Relaxed surfaces of Fe5Co24 (I-43m)

Miller indices refer to the conventional cell with roughly a = 8.7 Å. A slab's termination, or an adsorbate's site, needn't be the most stable one. Unless it was free, the lattice is the bulk crystal's, which may come from another functional.

A (110) slab (48 Co and 10 Fe atoms, net moment 117.4 μB), relaxed in r2SCAN:
58
Lattice="7.4603 0 0 -2.4868 7.0337 0 0 0 25.091" pbc="T T F"
Co 3.891 3.519 7.114
Co 2.021 4.841 7.114
Co 5.18 0.085 7.274
Co -1.646 4.912 7.274
Fe 1.64 2.319 7.492
Co 6.266 2.351 7.565
Co 0.128 6.692 7.565
Co 0.225 0.318 7.868
Co 3.889 1.622 8.267
Co 0.233 4.207 8.267
Co 3.863 5.464 8.375
Fe 5.25 3.467 9.445
Fe 1.519 6.106 9.445
Co 5.829 0.685 9.539
Co 1.986 0.869 9.521
Co 0.157 2.163 9.521
Fe 2.487 3.518 9.52
Co -1.298 5.724 9.539
Co 3.88 5.487 10.611
Co 3.885 1.563 10.65
Co 0.179 4.184 10.65
Co 0.19 0.269 11.228
Co 6.174 2.407 11.443
Co 0.211 6.623 11.443
Fe 1.564 2.211 11.747
Co 3.893 3.477 11.769
Co 1.98 4.83 11.769
Co 5.172 0.125 11.932
Co -1.606 4.917 11.932
Co 3.367 1.401 13.159
Co 0.198 3.642 13.159
Co 6.953 1.313 13.322
Fe 4.05 5.728 13.344
Co -1.08 6.993 13.322
Co 5.185 3.107 13.648
Co 1.201 5.924 13.648
Co 2.677 3.786 13.863
Co 5.152 0.667 14.441
Co -1.089 5.08 14.441
Co 1.393 1.97 14.48
Fe 0.001 0.001 15.571
Co 3.676 2.207 15.552
Fe 6.493 2.589 15.646
Co 0.856 4.201 15.552
Co 4.473 4.386 15.57
Co 2.644 5.679 15.57
Fe 0.277 6.984 15.646
Co 1.377 1.947 16.716
Co 5.207 0.69 16.824
Co -1.085 5.139 16.824
Co 2.712 3.835 17.223
Co 5.102 3.175 17.526
Co 1.293 5.868 17.526
Fe 4.126 5.836 17.599
Co 3.328 1.395 17.816
Co 0.206 3.602 17.816
Co 1.404 0.003 17.977
Co -0.466 1.325 17.977

A (100) slab (72 Co and 15 Fe atoms, net moment 175.4 μB), relaxed in r2SCAN with the first 32 atoms held:
87
Lattice="8.6144 0 0 0 8.6144 0 0 0 26.7103" pbc="T T F"
Co 1.222 1.222 11.026
Co 7.392 7.392 11.026
Fe 4.307 4.307 11.377
Co 7.392 1.222 11.729
Co 1.222 7.392 11.729
Co 5.093 1.87 12.163
Co 6.744 3.522 12.163
Co 1.87 5.093 12.163
Co 3.522 6.744 12.163
Co 3.085 0.351 12.599
Co 0.351 3.085 12.599
Co 8.263 5.529 12.599
Co 5.529 8.263 12.599
Fe 2.728 2.728 12.957
Fe 5.887 5.887 12.957
Co 0.785 0.785 13.248
Co 7.829 7.829 13.248
Co 5.093 3.522 13.814
Co 3.522 5.093 13.814
Fe 7.035 1.579 14.105
Fe 1.579 7.035 14.105
Co 4.659 1.222 14.462
Co 7.392 3.956 14.462
Co 1.222 4.659 14.462
Co 3.956 7.392 14.462
Co 2.437 0.785 14.899
Co 0.785 2.437 14.899
Co 7.829 6.178 14.899
Co 6.178 7.829 14.899
Co 3.085 3.085 15.333
Co 5.529 5.529 15.333
Fe 0 0 15.684
Fe 0 0 7.321
Co 5.61 3.004 7.512
Co 3.004 5.61 7.512
Co 6.228 0.647 7.848
Co 7.968 2.386 7.848
Co 0.647 6.228 7.848
Co 2.386 7.968 7.848
Co 4.008 1.181 8.355
Co 1.181 4.008 8.355
Co 7.433 4.607 8.355
Co 4.607 7.433 8.355
Fe 1.629 1.629 8.692
Co 3.496 3.496 8.711
Co 5.118 5.118 8.711
Fe 6.986 6.986 8.692
Co 7.822 0.793 9.51
Co 0.793 7.822 9.51
Fe 5.876 2.738 9.767
Fe 2.738 5.876 9.767
Co 5.525 0.345 10.175
Co 8.27 3.089 10.175
Co 0.345 5.525 10.175
Co 3.089 8.27 10.175
Co 3.534 1.911 10.562
Co 1.911 3.534 10.562
Co 6.703 5.08 10.562
Co 5.08 6.703 10.562
Co 5.536 3.078 16.012
Co 3.078 5.536 16.012
Co 6.211 0.777 16.482
Co 7.838 2.404 16.482
Co 0.777 6.211 16.482
Co 2.404 7.838 16.482
Co 3.965 1.226 16.892
Co 1.226 3.965 16.892
Co 7.388 4.65 16.892
Co 4.65 7.388 16.892
Fe 1.559 1.559 17.308
Fe 7.056 7.056 17.308
Co 3.524 3.524 17.585
Co 5.091 5.091 17.585
Co 7.77 0.844 18.315
Fe 5.867 2.748 18.336
Fe 2.748 5.867 18.336
Co 0.844 7.77 18.315
Co 5.486 0.349 18.706
Co 8.266 3.129 18.706
Co 0.349 5.486 18.706
Co 3.129 8.266 18.706
Co 3.525 1.862 19.168
Co 1.862 3.525 19.168
Co 6.752 5.09 19.168
Co 5.09 6.752 19.168
Co 1.175 1.175 19.579
Co 7.439 7.439 19.579

A (211) slab (72 Co and 15 Fe atoms, net moment 176.7 μB), relaxed in r2SCAN with the first 29 atoms held:
87
Lattice="7.4603 0 0 0 12.1826 0 0 0 24.1576" pbc="T T F"
Co 0.203 4.158 10.587
Co 0.203 8.024 10.587
Fe 0.249 0 10.992
Fe 4.974 0 10.992
Co 6.38 2.278 10.959
Co 6.38 9.904 10.959
Co 2.69 3.662 11.11
Co 2.69 8.521 11.11
Co 5.176 4.363 11.279
Co 5.176 7.82 11.279
Co 2.66 1.168 11.666
Co 3.359 6.091 11.703
Co 2.66 11.015 11.666
Co 6.96 6.091 11.878
Co 4.473 2.278 12.307
Co 4.473 9.904 12.307
Co 0.873 2.43 12.395
Co 0.873 9.753 12.395
Co 1.407 4.924 12.552
Co 1.407 7.259 12.552
Co 6.38 1.111 12.981
Co 6.38 11.072 12.981
Co 1.209 0 13.224
Fe 6.548 3.858 13.219
Co 5.147 6.091 13.16
Fe 6.548 8.325 13.219
Co 3.695 4.158 13.393
Co 3.695 8.024 13.393
Fe 4.062 0 13.571
Co 5.188 2.009 7.306
Co 5.188 10.173 7.306
Co 3.867 3.94 7.426
Co 3.867 8.243 7.426
Fe 2.488 6.091 7.649
Fe 5.243 6.091 7.601
Co 0.227 2.571 7.729
Co 0.227 9.612 7.729
Co 2.606 1.665 7.798
Co 2.606 10.518 7.798
Co 0.176 4.958 8.058
Co 0.176 7.224 8.058
Co 4.416 0 8.178
Co 0.82 0 8.288
Co 2.008 3.831 8.721
Co 2.008 8.352 8.721
Co 5.852 3.722 8.812
Co 5.852 8.461 8.812
Co 6.348 1.155 9.041
Co 6.348 11.027 9.041
Co 3.896 4.979 9.489
Co 3.896 7.204 9.489
Co 2.676 0 9.638
Fe 4.034 2.235 9.641
Fe 4.034 9.948 9.641
Co 6.203 6.091 9.72
Co 1.211 1.94 9.871
Co 1.211 10.243 9.871
Fe 1.558 6.091 10.068
Co 2.697 1.93 14.117
Co 2.697 10.253 14.117
Co 1.398 3.831 14.482
Fe 0.032 6.091 14.48
Fe 2.79 6.091 14.546
Co 1.398 8.352 14.482
Co 5.167 2.437 14.635
Co 5.167 9.746 14.635
Co 0.208 1.703 14.783
Co 0.208 10.48 14.783
Co 5.822 0 15.247
Co 5.192 4.902 15.228
Co 5.192 7.281 15.228
Co 1.957 0 15.479
Co 3.377 3.643 15.872
Co 7.005 3.772 15.908
Co 7.005 8.41 15.908
Co 3.377 8.539 15.872
Co 3.86 1.198 16.116
Co 3.86 10.985 16.116
Co 1.505 4.906 16.541
Co 1.505 7.277 16.541
Fe 1.528 2.275 16.616
Fe 1.528 9.908 16.616
Co 0.146 0 16.75
Co 6.152 1.823 16.725
Co 3.699 6.091 16.665
Co 6.152 10.36 16.725
Fe 6.696 6.091 16.762
